Relaxed surfaces of GaZn6FeO9 (P63/mmc)

Miller indices refer to the conventional cell with roughly a = 3.2 Å, c = 43.2 Å. A slab's termination, or an adsorbate's site, needn't be the most stable one. Unless it was free, the lattice is the bulk crystal's, which may come from another functional.

A (0001) slab (8 Fe, 8 Ga, 72 O and 48 Zn atoms, net moment 2 μB), relaxed in r2SCAN+U with the first 104 atoms held:
136
Lattice="5.5546 0 0 0 6.4126 0 0 0 55.6543" pbc="T T F"
O 1.853 0.002 11.754
O 4.63 1.601 11.754
O 1.853 3.208 11.754
O 4.63 4.807 11.754
Zn 0.927 1.605 12.417
Zn 3.704 3.204 12.417
Zn 0.927 4.812 12.417
Zn 3.704 6.411 12.417
O 3.704 -0.001 14.384
O 0.926 1.604 14.384
O 3.704 3.206 14.384
O 0.926 4.81 14.384
Zn 1.852 0.001 15.049
Zn 4.63 1.603 15.049
Zn 1.852 3.207 15.049
Zn 4.63 4.809 15.049
O 1.852 0 17.018
O 4.629 1.603 17.018
O 1.852 3.206 17.018
O 4.629 4.809 17.018
Ga 0 0 17.961
Ga 2.777 1.603 17.961
Ga 0 3.206 17.961
Ga 2.777 4.809 17.961
O 3.703 0 18.904
O 0.926 1.603 18.904
O 3.703 3.206 18.904
O 0.926 4.809 18.904
Zn 3.702 0.001 20.873
Zn 0.925 1.603 20.873
Zn 3.702 3.207 20.873
Zn 0.925 4.809 20.873
O 1.851 -0.001 21.538
O 4.628 1.604 21.538
O 1.851 3.206 21.538
O 4.628 4.81 21.538
Zn 4.628 1.605 23.505
Zn 1.85 3.204 23.505
Zn 4.628 4.812 23.505
Zn 1.85 6.411 23.505
O 3.702 0.002 24.168
O 0.924 1.601 24.168
O 3.702 3.208 24.168
O 0.924 4.807 24.168
Zn 3.701 0.008 26.136
Zn 0.924 1.595 26.136
Zn 3.701 3.214 26.136
Zn 0.924 4.801 26.136
O 4.627 1.612 26.802
O 1.85 3.197 26.802
O 4.627 4.818 26.802
O 1.85 6.404 26.802
O 3.703 0.02 28.852
O 0.925 1.583 28.852
Fe 4.617 1.606 28.852
Fe 1.84 3.204 28.852
O 3.703 3.226 28.852
O 0.925 4.789 28.852
Fe 4.617 4.812 28.852
Fe 1.84 6.41 28.852
O 4.627 1.612 30.902
O 1.85 3.197 30.902
O 4.627 4.818 30.902
O 1.85 6.404 30.902
Zn 3.701 0.008 31.568
Zn 0.924 1.595 31.568
Zn 3.701 3.214 31.568
Zn 0.924 4.801 31.568
O 3.702 0.002 33.536
O 0.924 1.601 33.536
O 3.702 3.208 33.536
O 0.924 4.807 33.536
Zn 4.628 1.605 34.2
Zn 1.85 3.204 34.2
Zn 4.628 4.812 34.2
Zn 1.85 6.411 34.2
O 1.851 -0.001 36.167
O 4.628 1.604 36.167
O 1.851 3.206 36.167
O 4.628 4.81 36.167
Zn 3.702 0.001 36.831
Zn 0.925 1.603 36.831
Zn 3.702 3.207 36.831
Zn 0.925 4.809 36.831
O 3.703 0 38.8
O 0.926 1.603 38.8
O 3.703 3.206 38.8
O 0.926 4.809 38.8
Ga 0 0 39.743
Ga 2.777 1.603 39.743
Ga 0 3.206 39.743
Ga 2.777 4.809 39.743
O 1.852 0 40.686
O 4.629 1.603 40.686
O 1.852 3.206 40.686
O 4.629 4.809 40.686
Zn 1.852 0.001 42.655
Zn 4.63 1.603 42.655
Zn 1.852 3.207 42.655
Zn 4.63 4.809 42.655
O 3.704 -0.001 43.32
O 0.926 1.604 43.32
O 3.704 3.206 43.32
O 0.926 4.81 43.32
O 4.587 1.517 6.641
O 1.81 3.293 6.641
O 4.656 4.883 6.683
O 1.879 6.339 6.683
Fe 1.01 1.613 7.01
Fe 3.787 3.196 7.01
Fe 3.704 0.017 7.171
Fe 0.926 4.792 7.171
O 0.927 1.6 9.118
O 3.705 3.209 9.118
O 0.929 4.812 9.118
O 3.706 6.41 9.118
Zn 1.838 0.029 9.801
Zn 4.651 1.634 9.78
Zn 1.874 3.175 9.78
Zn 4.616 4.78 9.801
Zn 3.707 0 45.312
Zn 0.93 1.603 45.312
Zn 3.707 3.206 45.312
Zn 0.93 4.81 45.312
O 1.856 0 45.887
O 4.633 1.603 45.887
O 1.856 3.206 45.887
O 4.633 4.809 45.887
Zn 1.856 0 47.967
Zn 4.633 1.603 47.968
Zn 1.856 3.206 47.968
Zn 4.633 4.809 47.967
O 3.707 0 48.308
O 0.93 1.603 48.308
O 3.707 3.206 48.308
O 0.93 4.809 48.308

A (0001) slab (8 Fe, 8 Ga, 72 O and 48 Zn atoms), relaxed in r2SCAN+U:
136
Lattice="5.5546 0 0 0 6.4126 0 0 0 57.7041" pbc="T T F"
Ga 5.525 3.089 7.758
Ga 2.748 4.927 7.758
O 3.543 0.024 7.988
O 0.765 1.58 7.988
O 3.759 3.41 7.989
O 0.982 4.607 7.988
Zn 3.776 0.089 9.868
Zn 0.999 1.517 9.869
Zn 3.677 3.181 10.059
Zn 0.899 4.837 10.058
O 4.672 1.628 10.65
O 1.831 3.19 10.633
O 4.608 4.828 10.633
O 1.895 6.39 10.649
Zn 1.868 0.002 12.61
Zn 4.645 1.604 12.61
Zn 1.843 3.193 12.607
Zn 4.621 4.825 12.607
O 3.711 0.011 13.285
O 0.934 1.595 13.285
O 3.703 3.211 13.261
O 0.925 4.807 13.261
Zn 3.706 0.011 15.25
Zn 0.928 1.595 15.25
Zn 3.704 3.216 15.232
Zn 0.927 4.802 15.232
O 4.63 1.618 15.909
O 1.855 3.201 15.905
O 4.633 4.817 15.905
O 1.852 6.4 15.909
O 3.707 0.022 17.956
O 0.93 1.584 17.956
Fe 4.621 1.608 17.959
Fe 1.844 3.205 17.956
O 3.706 3.228 17.959
O 0.928 4.79 17.959
Fe 4.621 4.813 17.956
Fe 1.844 6.41 17.959
O 4.631 1.613 20.008
O 1.853 3.198 20.007
O 4.63 4.82 20.007
O 1.853 6.404 20.008
Zn 3.705 0.009 20.675
Zn 0.927 1.596 20.675
Zn 3.704 3.216 20.674
Zn 0.927 4.802 20.674
O 3.704 0.003 22.643
O 0.926 1.601 22.643
O 3.704 3.209 22.642
O 0.926 4.808 22.642
Zn 4.63 1.606 23.307
Zn 1.853 3.205 23.306
Zn 4.63 4.812 23.306
Zn 1.852 6.411 23.307
O 1.852 0 25.274
O 4.63 1.604 25.274
O 1.852 3.206 25.274
O 4.63 4.81 25.274
Zn 3.704 0.001 25.939
Zn 0.926 1.603 25.939
Zn 3.704 3.207 25.939
Zn 0.926 4.809 25.939
O 3.703 0 27.909
O 0.926 1.603 27.909
O 3.703 3.206 27.909
O 0.926 4.809 27.909
Ga 0 0 28.852
Ga 2.777 1.603 28.852
Ga 0 3.206 28.852
Ga 2.777 4.809 28.852
O 1.852 0 29.796
O 4.629 1.603 29.796
O 1.852 3.206 29.796
O 4.629 4.809 29.796
Zn 1.851 0 31.765
Zn 4.628 1.602 31.765
Zn 1.851 3.207 31.765
Zn 4.628 4.809 31.765
O 0.925 1.603 32.43
O 3.702 3.205 32.43
O 0.925 4.81 32.43
O 3.702 6.412 32.43
Zn 0.925 1.605 34.398
Zn 3.702 3.203 34.397
Zn 0.925 4.811 34.397
Zn 3.702 6.41 34.398
O 1.851 0.002 35.062
O 4.628 1.6 35.062
O 1.851 3.208 35.062
O 4.628 4.807 35.062
Zn 1.851 0.008 37.03
Zn 4.628 1.594 37.03
Zn 1.85 3.213 37.029
Zn 4.627 4.801 37.029
O 0.925 1.612 37.697
O 3.701 3.197 37.696
O 0.924 4.818 37.696
O 3.702 6.402 37.697
O 1.849 0.02 39.745
Fe 0.934 1.604 39.749
O 4.626 1.581 39.745
O 1.847 3.226 39.749
Fe 3.711 3.201 39.745
Fe 0.934 4.812 39.745
O 4.625 4.788 39.749
Fe 3.711 6.409 39.748
O 0.922 1.608 41.799
O 3.702 3.191 41.795
O 0.925 4.822 41.795
O 3.699 6.405 41.799
Zn 1.85 0.008 42.473
Zn 4.627 1.593 42.473
Zn 1.849 3.215 42.454
Zn 4.626 4.799 42.454
O 1.852 0.003 44.443
O 4.629 1.598 44.443
O 1.843 3.215 44.419
O 4.621 4.799 44.419
Zn 0.934 1.617 45.097
Zn 3.687 3.206 45.094
Zn 0.91 4.807 45.095
Zn 3.711 6.397 45.097
O 0.946 1.619 47.071
O 3.66 3.182 47.055
O 0.883 4.832 47.055
O 3.723 6.394 47.072
Zn 4.655 1.628 47.645
Zn 1.878 6.385 47.646
Zn 1.779 3.293 47.835
Zn 4.556 4.721 47.836
O 1.796 0.203 49.716
O 4.573 1.4 49.715
O 2.012 3.229 49.716
O 4.789 4.786 49.716
Ga 2.807 1.72 49.946
Ga 0.029 6.295 49.946
